Relaxed structures from a DFT study of these cases:
- RuO4 adsorbed on a full inhibitor layer of isopropanol (bound by iPrOH → C3H7O* + ½ H2; 3.8 per nm²) on bare Ru(0001)
- the reaction RuO4 → RuO3* + O* at a full inhibitor layer of isopropanol (bound by iPrOH → C3H7O* + ½ H2; 3.8 per nm²) on bare Ru(0001)
- RuO4 adsorbed on a full inhibitor layer of isopropanol (bound by iPrOH → C3H7O* + ½ H2; 3.8 per nm²), less one molecule per cell, on bare Ru(0001)
- the reaction RuO4 → RuO3* + O* at a full inhibitor layer of isopropanol (bound by iPrOH → C3H7O* + ½ H2; 3.8 per nm²), less one molecule per cell, on bare Ru(0001)

They can include metastable forms and reference structures, such as a clean host or a free molecule. Learned potentials proposed many of the starting structures, and made any amorphous part.

A slab (C18H42O10Ru101), relaxed in r2SCAN+rVV10 with the first 50 atoms held:
171
Lattice="13.485 0 0 -6.7425 11.6784 0 0 0 25" pbc="T T F"
Ru 0 1.557 6
Ru 2.697 1.557 6
Ru 5.394 1.557 6
Ru 8.091 1.557 6
Ru 10.788 1.557 6
Ru -1.349 3.893 6
Ru 1.348 3.893 6
Ru 4.045 3.893 6
Ru 6.742 3.893 6
Ru 9.439 3.893 6
Ru -2.697 6.229 6
Ru 0 6.229 6
Ru 2.697 6.229 6
Ru 5.394 6.229 6
Ru 8.091 6.229 6
Ru -4.046 8.564 6
Ru -1.349 8.564 6
Ru 1.348 8.564 6
Ru 4.045 8.564 6
Ru 6.742 8.564 6
Ru -5.394 10.9 6
Ru -2.697 10.9 6
Ru 0 10.9 6
Ru 2.697 10.9 6
Ru 5.394 10.9 6
Ru 1.348 0.779 8.126
Ru 4.045 0.779 8.126
Ru 6.742 0.779 8.126
Ru 9.439 0.779 8.126
Ru 12.136 0.779 8.126
Ru 0 3.114 8.126
Ru 2.697 3.114 8.126
Ru 5.394 3.114 8.126
Ru 8.091 3.114 8.126
Ru 10.788 3.114 8.126
Ru -1.349 5.45 8.126
Ru 1.348 5.45 8.126
Ru 4.045 5.45 8.126
Ru 6.742 5.45 8.126
Ru 9.439 5.45 8.126
Ru -2.697 7.786 8.126
Ru 0 7.786 8.126
Ru 2.697 7.786 8.126
Ru 5.394 7.786 8.126
Ru 8.091 7.786 8.126
Ru -4.046 10.121 8.126
Ru -1.349 10.121 8.126
Ru 1.348 10.121 8.126
Ru 4.045 10.121 8.126
Ru 6.742 10.121 8.126
Ru 5.404 1.546 10.225
Ru 10.786 1.559 10.219
Ru 1.353 3.897 10.222
Ru 4.043 3.88 10.249
Ru -2.692 6.228 10.245
Ru 5.411 6.236 10.248
Ru 8.095 6.219 10.238
Ru -4.038 8.573 10.247
Ru 4.043 8.555 10.222
Ru -5.392 10.898 10.219
Ru -0.002 1.554 10.267
Ru 2.693 1.566 10.267
Ru 8.095 1.557 10.282
Ru -1.352 3.891 10.253
Ru 6.751 3.895 10.273
Ru 9.44 3.894 10.27
Ru 0.01 6.239 10.254
Ru 2.682 6.233 10.272
Ru 6.733 8.549 10.274
Ru -1.337 8.56 10.268
Ru 1.345 8.556 10.255
Ru -2.707 10.88 10.25
Ru 0.005 10.891 10.253
Ru 2.699 10.91 10.264
Ru 5.39 10.902 10.261
Ru 1.338 0.718 12.305
Ru 4.085 0.737 12.277
Ru 6.727 0.718 12.308
Ru 9.458 0.777 12.328
Ru 12.091 0.807 12.304
Ru 0.035 3.147 12.303
Ru 2.662 3.132 12.308
Ru 5.331 3.071 12.318
Ru 10.807 3.109 12.305
Ru 1.35 5.449 12.323
Ru 4.095 5.426 12.296
Ru -1.344 5.453 12.277
Ru 9.464 5.473 12.31
Ru 8.137 7.75 12.299
Ru -2.712 7.763 12.303
Ru 0.017 7.774 12.301
Ru 2.68 7.797 12.327
Ru 5.372 7.811 12.323
Ru -4.088 10.13 12.305
Ru -1.34 10.131 12.32
Ru 1.351 10.119 12.289
Ru 4.04 10.074 12.298
Ru 6.776 10.148 12.29
Ru 8.094 3.119 12.37
Ru 6.72 5.486 12.409
O 3.968 8.603 13.848
O 5.357 0.011 13.851
O 10.871 1.66 13.856
O 1.314 3.945 13.853
O 5.39 5.653 13.919
O -3.982 7.065 13.86
O -5.586 10.94 13.902
O 5.207 2.923 14.234
O 7.921 3.221 14.297
Ru 6.421 4.215 14.782
H 2.171 10.123 14.938
H -2 3.951 15.012
H 6.282 11.498 14.995
H -1.705 7.46 15.117
H 1.39 1.467 15.19
H -0.27 5.582 15.159
C -6.173 11.178 15.201
C 5.242 0.12 15.288
C 11.159 1.855 15.265
C 1.279 4.097 15.297
H 1.363 6.239 15.255
C -3.853 7.391 15.258
H -3.975 8.476 15.308
H 1.717 8.458 15.347
C 3.84 8.813 15.273
H -3.061 10.331 15.282
H 7.043 1.28 15.402
H 12.231 1.65 15.38
H 3.35 4.638 15.409
H 6.896 9.079 15.402
H 4.585 0.977 15.469
H 9.834 3.528 15.508
H 4.545 9.62 15.508
H 3.066 2.913 15.575
C 10.89 3.29 15.648
C 0.704 5.453 15.631
H 7.564 6.901 15.57
C 2.426 9.261 15.566
H -1.446 9.682 15.611
H 0.602 3.317 15.664
H -2.364 5.926 15.723
C -2.477 7.01 15.748
H 0.519 11.222 15.712
H 3.82 11.526 15.725
C 2.674 3.896 15.838
H 3.568 6.74 15.755
H 5.25 7.255 15.791
C -2.119 10.521 15.802
C 6.604 0.4 15.875
C 1.327 0.619 15.873
H 9.281 1.059 15.906
H 8.701 5.616 16.008
C 8.536 6.694 16.018
C 4.232 7.562 16.023
C 7.277 9.903 16.01
H 2.342 0.306 16.126
C 10.344 0.862 16.056
O 6.358 4.652 16.426
H -5.215 9.643 16.379
H 2.32 9.555 16.614
H 11.169 3.46 16.692
H 0.59 5.566 16.713
H 0.823 0.935 16.791
H -2.334 7.349 16.777
H 6.524 0.581 16.95
H 2.683 4.004 16.925
H 6.619 10.028 16.875
H -2.314 10.585 16.876
H 10.57 0.941 17.122
H 8.506 7.019 17.061
H 4.153 7.736 17.099

A slab (C18H42O10Ru101), relaxed in r2SCAN+rVV10 with the first 50 atoms held:
171
Lattice="13.485 0 0 -6.7425 11.6784 0 0 0 25" pbc="T T F"
Ru 0 1.557 6
Ru 2.697 1.557 6
Ru 5.394 1.557 6
Ru 8.091 1.557 6
Ru 10.788 1.557 6
Ru -1.349 3.893 6
Ru 1.348 3.893 6
Ru 4.045 3.893 6
Ru 6.742 3.893 6
Ru 9.439 3.893 6
Ru -2.697 6.229 6
Ru 0 6.229 6
Ru 2.697 6.229 6
Ru 5.394 6.229 6
Ru 8.091 6.229 6
Ru -4.046 8.564 6
Ru -1.349 8.564 6
Ru 1.348 8.564 6
Ru 4.045 8.564 6
Ru 6.742 8.564 6
Ru -5.394 10.9 6
Ru -2.697 10.9 6
Ru 0 10.9 6
Ru 2.697 10.9 6
Ru 5.394 10.9 6
Ru 1.348 0.779 8.126
Ru 4.045 0.779 8.126
Ru 6.742 0.779 8.126
Ru 9.439 0.779 8.126
Ru 12.136 0.779 8.126
Ru 0 3.114 8.126
Ru 2.697 3.114 8.126
Ru 5.394 3.114 8.126
Ru 8.091 3.114 8.126
Ru 10.788 3.114 8.126
Ru -1.349 5.45 8.126
Ru 1.348 5.45 8.126
Ru 4.045 5.45 8.126
Ru 6.742 5.45 8.126
Ru 9.439 5.45 8.126
Ru -2.697 7.786 8.126
Ru 0 7.786 8.126
Ru 2.697 7.786 8.126
Ru 5.394 7.786 8.126
Ru 8.091 7.786 8.126
Ru -4.046 10.121 8.126
Ru -1.349 10.121 8.126
Ru 1.348 10.121 8.126
Ru 4.045 10.121 8.126
Ru 6.742 10.121 8.126
Ru 10.786 1.56 10.208
Ru 1.354 3.9 10.218
Ru 6.741 3.878 10.241
Ru -2.701 6.237 10.242
Ru 5.38 6.247 10.242
Ru 4.042 8.558 10.22
Ru -5.387 10.896 10.215
Ru -0.01 10.906 10.226
Ru 0.005 1.558 10.268
Ru 2.698 1.56 10.265
Ru 5.408 1.567 10.26
Ru 8.072 1.561 10.266
Ru -1.357 3.899 10.281
Ru 4.049 3.886 10.253
Ru 9.433 3.91 10.259
Ru 0.005 6.237 10.255
Ru 2.683 6.244 10.275
Ru 8.136 6.222 10.253
Ru -4.027 8.575 10.256
Ru -1.36 8.565 10.26
Ru 1.354 8.562 10.27
Ru 6.731 8.552 10.265
Ru -2.697 10.887 10.261
Ru 2.691 10.896 10.261
Ru 5.393 10.9 10.26
Ru 1.337 0.725 12.31
Ru 4.01 0.799 12.285
Ru 9.5 0.78 12.283
Ru 12.094 0.806 12.298
Ru 0.051 3.14 12.307
Ru 2.674 3.111 12.296
Ru 10.792 3.06 12.283
Ru 4.114 5.403 12.328
Ru -1.335 5.453 12.303
Ru 1.339 5.462 12.324
Ru 6.743 5.568 12.265
Ru -2.732 7.752 12.321
Ru 0.037 7.755 12.283
Ru 2.69 7.791 12.345
Ru 5.384 7.795 12.333
Ru 8.079 7.785 12.275
Ru -4.061 10.141 12.321
Ru -1.344 10.131 12.295
Ru 4.039 10.084 12.289
Ru 6.792 10.139 12.282
Ru 1.296 10.155 12.3
Ru 6.726 0.738 12.351
Ru 8.157 3.151 12.412
Ru 5.277 3.121 12.451
Ru 9.441 5.439 12.573
O 10.778 1.478 13.846
O 6.726 2.417 13.787
O 1.388 3.954 13.838
O 4.056 8.627 13.821
O -5.468 10.777 13.887
O -0.162 10.905 13.893
O 8.764 4.184 14.022
O 4.707 4.355 14
O -3.542 6.871 14.04
Ru 6.722 4.377 14.352
H -1.682 5.05 14.541
H -0.859 6.656 14.592
H -2.583 11.531 14.846
H 8.397 8.407 15.042
H 5.254 1.242 15.102
C -1.554 5.99 15.117
H -1.673 9.188 15.127
H 8.775 0.52 15.164
H 2.306 2.014 15.192
C 4.141 8.888 15.245
H 2.195 9.787 15.229
H 6.587 10.08 15.167
C -5.857 10.411 15.239
C 10.767 1.281 15.274
C 1.506 4.002 15.284
H 2.921 5.595 15.272
H 1.235 6.139 15.326
C -2.898 6.661 15.307
H 4.653 9.855 15.33
C -0.549 10.98 15.279
C 5.007 0.234 15.436
H 11.239 0.304 15.448
H -0.93 2.444 15.4
H 5.954 7.741 15.416
H 3.508 3.27 15.521
H 8.866 2.233 15.591
H 0.003 8.918 15.62
H 0.438 0.782 15.703
C 9.332 1.258 15.746
C 2.49 2.942 15.733
H 0.505 3.789 15.672
C 1.936 5.39 15.695
H -2.729 7.666 15.703
H 2.208 8.078 15.701
C -4.997 9.267 15.709
H -3.949 9.579 15.73
C -0.858 9.576 15.746
H 11.073 3.331 15.798
O 6.722 5.328 15.755
H 4.5 6.832 15.791
C 2.741 9.026 15.792
H 0.309 11.388 15.824
C 11.59 2.377 15.906
C 4.973 7.809 15.891
H 9.543 4.887 15.977
H -1.096 5.707 16.069
C -5.78 11.613 16.146
H 2.001 0.217 16.325
C 9.689 5.922 16.278
H 8.707 6.387 16.335
H 4.695 0.281 16.483
H 8.193 8.955 16.714
H 9.278 0.993 16.805
H 2.381 2.751 16.804
H 1.997 5.461 16.785
H 2.768 9.317 16.845
H -1.165 9.569 16.795
H 11.757 2.182 16.968
H 5.114 8.019 16.954
H -6.244 11.38 17.108
H -3.338 5.946 17.271

A slab (C18H42O10Ru101), relaxed in r2SCAN+rVV10 with the first 50 atoms held:
171
Lattice="13.485 0 0 -6.7425 11.6784 0 0 0 25" pbc="T T F"
Ru 0 1.557 6
Ru 2.697 1.557 6
Ru 5.394 1.557 6
Ru 8.091 1.557 6
Ru 10.788 1.557 6
Ru -1.349 3.893 6
Ru 1.348 3.893 6
Ru 4.045 3.893 6
Ru 6.742 3.893 6
Ru 9.439 3.893 6
Ru -2.697 6.229 6
Ru 0 6.229 6
Ru 2.697 6.229 6
Ru 5.394 6.229 6
Ru 8.091 6.229 6
Ru -4.046 8.564 6
Ru -1.349 8.564 6
Ru 1.348 8.564 6
Ru 4.045 8.564 6
Ru 6.742 8.564 6
Ru -5.394 10.9 6
Ru -2.697 10.9 6
Ru 0 10.9 6
Ru 2.697 10.9 6
Ru 5.394 10.9 6
Ru 1.348 0.779 8.126
Ru 4.045 0.779 8.126
Ru 6.742 0.779 8.126
Ru 9.439 0.779 8.126
Ru 12.136 0.779 8.126
Ru 0 3.114 8.126
Ru 2.697 3.114 8.126
Ru 5.394 3.114 8.126
Ru 8.091 3.114 8.126
Ru 10.788 3.114 8.126
Ru -1.349 5.45 8.126
Ru 1.348 5.45 8.126
Ru 4.045 5.45 8.126
Ru 6.742 5.45 8.126
Ru 9.439 5.45 8.126
Ru -2.697 7.786 8.126
Ru 0 7.786 8.126
Ru 2.697 7.786 8.126
Ru 5.394 7.786 8.126
Ru 8.091 7.786 8.126
Ru -4.046 10.121 8.126
Ru -1.349 10.121 8.126
Ru 1.348 10.121 8.126
Ru 4.045 10.121 8.126
Ru 6.742 10.121 8.126
Ru 5.388 1.555 10.221
Ru 10.782 1.552 10.217
Ru 1.358 3.9 10.225
Ru 4.051 3.878 10.243
Ru -2.681 6.229 10.241
Ru 5.414 6.238 10.247
Ru 8.099 6.224 10.217
Ru 4.042 8.554 10.222
Ru -5.386 10.892 10.217
Ru -0.003 10.886 10.215
Ru 8.084 1.543 10.271
Ru 0.001 1.557 10.265
Ru 2.711 1.561 10.258
Ru -1.346 3.889 10.267
Ru 6.742 3.893 10.267
Ru 9.455 3.885 10.264
Ru 0.005 6.228 10.281
Ru 2.682 6.23 10.264
Ru 1.362 8.548 10.261
Ru -4.033 8.577 10.253
Ru -1.353 8.557 10.251
Ru 6.746 8.557 10.275
Ru -2.697 10.906 10.269
Ru 2.697 10.928 10.294
Ru 5.398 10.902 10.263
Ru 1.355 0.737 12.294
Ru 4.089 0.828 12.294
Ru 12.072 0.8 12.288
Ru 0.058 3.135 12.309
Ru 2.676 3.089 12.314
Ru 10.817 3.115 12.315
Ru 8.129 3.188 12.334
Ru -1.354 5.437 12.296
Ru 1.37 5.431 12.33
Ru 4.132 5.401 12.294
Ru 6.684 5.475 12.337
Ru 9.453 5.489 12.275
Ru -2.738 7.748 12.319
Ru 8.101 7.724 12.299
Ru -0.005 7.802 12.332
Ru 2.742 7.766 12.321
Ru 5.376 7.828 12.311
Ru -1.332 10.079 12.293
Ru 1.304 10.087 12.276
Ru 4.06 10.068 12.298
Ru 6.783 10.145 12.303
Ru -4.051 10.156 12.316
Ru 6.746 0.711 12.357
Ru 9.425 0.77 12.48
Ru 5.392 3.148 12.469
O 5.431 4.74 13.734
O 4.111 8.606 13.847
O -5.441 10.93 13.836
O 10.856 1.531 13.873
O 1.443 3.895 13.861
O 9.478 6.922 13.877
O -0.082 9.397 13.886
O 7.864 0.566 13.982
O 8.067 3.241 14.276
Ru 6.667 2.039 14.489
H -1.914 5.788 14.888
H -0.338 1.904 14.952
H 10.273 4.583 15.028
H -1.66 11.255 15.029
H 1.912 1.336 15.243
H 3.492 2.886 15.221
H 1.626 6.1 15.226
H -2.416 9.657 15.152
H 11.371 0.222 15.341
C 11.126 1.29 15.276
C 1.635 3.983 15.3
H 3.691 4.631 15.254
H 7.943 5.263 15.345
C 9.617 6.608 15.277
H 5.343 6.866 15.328
C 4.366 8.79 15.255
H 7.396 8.951 15.332
H 5.278 9.399 15.304
C -0.284 9.615 15.3
H 2.965 10.425 15.26
C -5.658 11.044 15.259
C -2.827 5.522 15.437
H 6.787 11.377 15.367
H 0.029 5.404 15.517
C -1.612 10.292 15.538
H -1.385 3.179 15.593
C 3.091 3.807 15.641
H 0.528 10.278 15.622
H 3.061 0.09 15.72
C -1.151 2.113 15.651
H 1.05 3.169 15.732
H 7.527 6.952 15.683
H -1.046 7.657 15.683
C 2.023 0.411 15.809
O 5.574 1.956 15.768
C 1.088 5.308 15.755
C 8.278 6.18 15.836
H -3.52 7.527 15.763
H 0.708 7.771 15.794
H -4.447 9.374 15.835
H 9.079 0.957 15.877
H 3.673 6.863 15.9
C 4.601 7.438 15.89
H 2.328 8.902 15.891
C 3.206 9.544 15.86
C -5.492 9.681 15.881
H 9.619 2.631 16.036
C -0.22 8.289 16.016
C 9.924 1.59 16.144
H -2.569 5.378 16.49
H -1.766 10.463 16.607
H -0.822 1.876 16.666
H 3.215 3.761 16.726
H 1.224 5.44 16.831
H 1.808 0.613 16.861
H 8.365 5.989 16.909
H 4.948 7.554 16.92
H 7.676 9.688 16.927
H 3.44 9.862 16.879
H -0.296 8.43 17.097
H 10.188 1.401 17.188

A slab (C15H35O9Ru101), relaxed in r2SCAN+rVV10 with the first 50 atoms held:
160
Lattice="13.485 0 0 -6.7425 11.6784 0 0 0 25" pbc="T T F"
Ru 0 1.557 6
Ru 2.697 1.557 6
Ru 5.394 1.557 6
Ru 8.091 1.557 6
Ru 10.788 1.557 6
Ru -1.349 3.893 6
Ru 1.348 3.893 6
Ru 4.045 3.893 6
Ru 6.742 3.893 6
Ru 9.439 3.893 6
Ru -2.697 6.229 6
Ru 0 6.229 6
Ru 2.697 6.229 6
Ru 5.394 6.229 6
Ru 8.091 6.229 6
Ru -4.046 8.564 6
Ru -1.349 8.564 6
Ru 1.348 8.564 6
Ru 4.045 8.564 6
Ru 6.742 8.564 6
Ru -5.394 10.9 6
Ru -2.697 10.9 6
Ru 0 10.9 6
Ru 2.697 10.9 6
Ru 5.394 10.9 6
Ru 1.348 0.779 8.126
Ru 4.045 0.779 8.126
Ru 6.742 0.779 8.126
Ru 9.439 0.779 8.126
Ru 12.136 0.779 8.126
Ru 0 3.114 8.126
Ru 2.697 3.114 8.126
Ru 5.394 3.114 8.126
Ru 8.091 3.114 8.126
Ru 10.788 3.114 8.126
Ru -1.349 5.45 8.126
Ru 1.348 5.45 8.126
Ru 4.045 5.45 8.126
Ru 6.742 5.45 8.126
Ru 9.439 5.45 8.126
Ru -2.697 7.786 8.126
Ru 0 7.786 8.126
Ru 2.697 7.786 8.126
Ru 5.394 7.786 8.126
Ru 8.091 7.786 8.126
Ru -4.046 10.121 8.126
Ru -1.349 10.121 8.126
Ru 1.348 10.121 8.126
Ru 4.045 10.121 8.126
Ru 6.742 10.121 8.126
Ru 5.41 1.566 10.249
Ru 10.788 1.56 10.225
Ru 1.354 3.891 10.229
Ru 6.743 3.897 10.244
Ru 8.095 6.231 10.244
Ru 4.049 8.549 10.216
Ru -4.048 8.579 10.231
Ru -5.385 10.902 10.219
Ru -0.007 10.9 10.211
Ru 0.004 1.571 10.292
Ru 2.697 1.568 10.252
Ru 8.082 1.554 10.255
Ru -1.348 3.89 10.25
Ru 4.048 3.872 10.255
Ru 9.458 3.88 10.271
Ru -2.694 6.239 10.271
Ru -0.004 6.217 10.29
Ru 2.691 6.241 10.262
Ru 5.413 6.23 10.263
Ru 6.742 8.547 10.266
Ru -1.338 8.565 10.251
Ru 1.36 8.553 10.274
Ru -2.693 10.88 10.261
Ru 2.693 10.892 10.264
Ru 5.392 10.89 10.252
Ru 1.343 0.741 12.32
Ru 12.106 0.745 12.305
Ru 4.049 0.829 12.271
Ru 6.74 0.767 12.317
Ru 9.476 0.779 12.288
Ru 2.719 3.103 12.323
Ru 5.409 3.117 12.301
Ru 8.045 3.103 12.284
Ru 4.089 5.418 12.275
Ru 6.732 5.448 12.301
Ru 9.361 5.386 12.344
Ru 1.394 5.486 12.343
Ru 0.027 7.747 12.31
Ru 8.104 7.735 12.341
Ru 2.703 7.776 12.346
Ru 5.424 7.774 12.332
Ru -1.326 10.146 12.306
Ru 1.3 10.146 12.305
Ru 4.054 10.065 12.29
Ru -4.063 10.168 12.306
Ru 6.785 10.151 12.283
Ru 10.744 3.036 12.381
Ru 0.097 3.102 12.388
Ru -1.364 5.546 12.413
Ru -2.667 7.834 12.368
O -1.338 3.912 13.503
O 1.533 3.96 13.846
O 4.094 8.575 13.811
O -0.054 10.952 13.846
O 10.752 1.424 13.856
O -3.931 7.982 13.917
O -5.508 10.895 13.86
O 9.404 5.273 14.286
Ru -2.748 6.542 14.51
H 4.677 0.472 15.048
H 8.477 1.495 15.154
H 3.454 2.742 15.224
H 3.792 4.471 15.23
C 4.183 8.73 15.247
H 7.177 8.826 15.236
H 2.54 10.103 15.204
C 10.62 1.383 15.296
H 6.113 1.48 15.268
C 1.691 3.995 15.291
H 1.788 6.13 15.306
H -1.874 9.61 15.315
C -5.852 10.932 15.263
C -0.258 11.025 15.278
H 6.592 11.284 15.294
H 1.783 1.197 15.421
H 9.279 3.06 15.399
H 5.574 7.091 15.403
H -0.274 8.869 15.419
H 4.943 9.506 15.405
H -0.75 1.725 15.496
H 10.633 0.314 15.551
C 5.628 0.554 15.587
C 3.134 3.7 15.641
H 0.161 5.493 15.571
H 2.081 8.438 15.595
C 9.293 2.001 15.676
H 1.039 3.202 15.674
H 3.882 6.655 15.698
C -0.871 9.724 15.742
H 0.737 11.154 15.718
H -1.743 3.161 15.782
C 1.214 5.336 15.794
O -1.703 6.596 15.833
C 2.842 9.207 15.753
C 11.802 2.082 15.936
C 4.638 7.425 15.857
H -4.718 9.212 15.89
C 7.728 9.541 15.85
C 1.792 0.246 15.957
H -3.927 11.547 15.98
H 5.418 0.611 16.658
H 3.258 3.675 16.727
H 9.129 1.919 16.754
H 2.892 9.44 16.819
H -0.949 9.697 16.831
H 1.355 5.41 16.875
H 4.791 7.545 16.932
H 7.312 9.536 16.861
H 1.46 0.414 16.984
H 11.816 1.875 17.009

A slab (C15H35O9Ru101), relaxed in r2SCAN+rVV10 with the first 50 atoms held:
160
Lattice="13.485 0 0 -6.7425 11.6784 0 0 0 25" pbc="T T F"
Ru 0 1.557 6
Ru 2.697 1.557 6
Ru 5.394 1.557 6
Ru 8.091 1.557 6
Ru 10.788 1.557 6
Ru -1.349 3.893 6
Ru 1.348 3.893 6
Ru 4.045 3.893 6
Ru 6.742 3.893 6
Ru 9.439 3.893 6
Ru -2.697 6.229 6
Ru 0 6.229 6
Ru 2.697 6.229 6
Ru 5.394 6.229 6
Ru 8.091 6.229 6
Ru -4.046 8.564 6
Ru -1.349 8.564 6
Ru 1.348 8.564 6
Ru 4.045 8.564 6
Ru 6.742 8.564 6
Ru -5.394 10.9 6
Ru -2.697 10.9 6
Ru 0 10.9 6
Ru 2.697 10.9 6
Ru 5.394 10.9 6
Ru 1.348 0.779 8.126
Ru 4.045 0.779 8.126
Ru 6.742 0.779 8.126
Ru 9.439 0.779 8.126
Ru 12.136 0.779 8.126
Ru 0 3.114 8.126
Ru 2.697 3.114 8.126
Ru 5.394 3.114 8.126
Ru 8.091 3.114 8.126
Ru 10.788 3.114 8.126
Ru -1.349 5.45 8.126
Ru 1.348 5.45 8.126
Ru 4.045 5.45 8.126
Ru 6.742 5.45 8.126
Ru 9.439 5.45 8.126
Ru -2.697 7.786 8.126
Ru 0 7.786 8.126
Ru 2.697 7.786 8.126
Ru 5.394 7.786 8.126
Ru 8.091 7.786 8.126
Ru -4.046 10.121 8.126
Ru -1.349 10.121 8.126
Ru 1.348 10.121 8.126
Ru 4.045 10.121 8.126
Ru 6.742 10.121 8.126
Ru 10.791 1.56 10.211
Ru 1.354 3.901 10.217
Ru 6.736 3.889 10.22
Ru 4.049 8.552 10.219
Ru -5.381 10.9 10.215
Ru -0.008 10.891 10.208
Ru 0.002 1.563 10.273
Ru 2.693 1.57 10.258
Ru 5.399 1.572 10.267
Ru 8.089 1.554 10.26
Ru -1.353 3.894 10.258
Ru 4.051 3.874 10.274
Ru 9.445 3.904 10.284
Ru -2.704 6.238 10.252
Ru 0.004 6.227 10.253
Ru 2.675 6.241 10.265
Ru 5.413 6.225 10.275
Ru 8.083 6.208 10.266
Ru -4.049 8.551 10.266
Ru -1.355 8.57 10.266
Ru 1.357 8.559 10.254
Ru 6.742 8.561 10.275
Ru -2.688 10.884 10.268
Ru 2.7 10.9 10.252
Ru 5.398 10.909 10.268
Ru 1.354 0.731 12.297
Ru 6.749 0.718 12.303
Ru 4.053 0.835 12.282
Ru 9.476 0.805 12.295
Ru 12.102 0.8 12.313
Ru 0.048 3.145 12.305
Ru 2.72 3.119 12.34
Ru 8.115 3.063 12.32
Ru 10.787 3.089 12.315
Ru -1.365 5.476 12.284
Ru 1.344 5.463 12.328
Ru 4.033 5.463 12.277
Ru 0.009 7.73 12.288
Ru -2.64 7.813 12.301
Ru 2.699 7.798 12.341
Ru 5.362 7.783 12.328
Ru -4.029 10.135 12.317
Ru -1.334 10.115 12.338
Ru 1.315 10.143 12.281
Ru 4.042 10.078 12.282
Ru 6.791 10.169 12.295
Ru 5.318 3.055 12.365
Ru 9.524 5.44 12.39
Ru 6.692 5.482 12.393
Ru 8.089 7.834 12.353
O 6.714 3.805 13.519
O 10.755 1.535 13.835
O 1.363 3.96 13.837
O 4.03 8.656 13.842
O 0.073 10.893 13.834
O -5.236 10.944 13.887
O 8.247 8.038 14.305
O 9.453 5.408 14.367
Ru 7.857 6.279 14.556
H 1.702 1.623 14.914
H 3.33 0.952 14.996
H 5.49 10.518 14.978
H 3.332 5.16 15.078
H 0.932 6.281 15.127
H 8.567 1.951 15.227
H 0.835 8.828 15.245
H -3.198 10.018 15.237
C 10.673 1.497 15.276
C 1.426 4.19 15.269
H -0.471 5.224 15.29
C 4.022 8.973 15.255
C 0.33 10.919 15.255
C -4.987 11.192 15.295
C 2.329 0.903 15.44
H 6.239 1.222 15.419
H -0.668 1.426 15.434
H 3.442 3.435 15.432
H 3.191 9.681 15.386
H 1.373 11.252 15.353
H 10.541 0.438 15.536
H -1.37 3.054 15.533
H 9.612 3.36 15.461
H 6.167 8.948 15.452
C 0.56 5.379 15.621
C 5.332 9.637 15.61
C 9.476 2.307 15.721
H 1.008 3.295 15.739
C 2.881 4.345 15.652
O 6.643 5.836 15.654
H 2.813 7.27 15.739
H -0.85 9.168 15.671
C 11.982 2.011 15.831
C 0.18 9.513 15.793
H -5.97 11.148 15.778
H -1.626 11.589 15.828
C 6.151 0.247 15.905
H 4.567 6.993 15.884
C -4.064 10.15 15.895
C 3.761 7.714 16.043
H -4.549 9.186 16.005
H 2.402 1.188 16.493
H 2.984 4.579 16.714
H 0.559 5.537 16.703
H 5.326 9.95 16.657
H 9.34 2.223 16.802
H 11.99 1.951 16.922
H 0.443 9.477 16.853
H -3.713 10.496 16.871
H 6.401 0.36 16.962
H 3.709 7.944 17.11
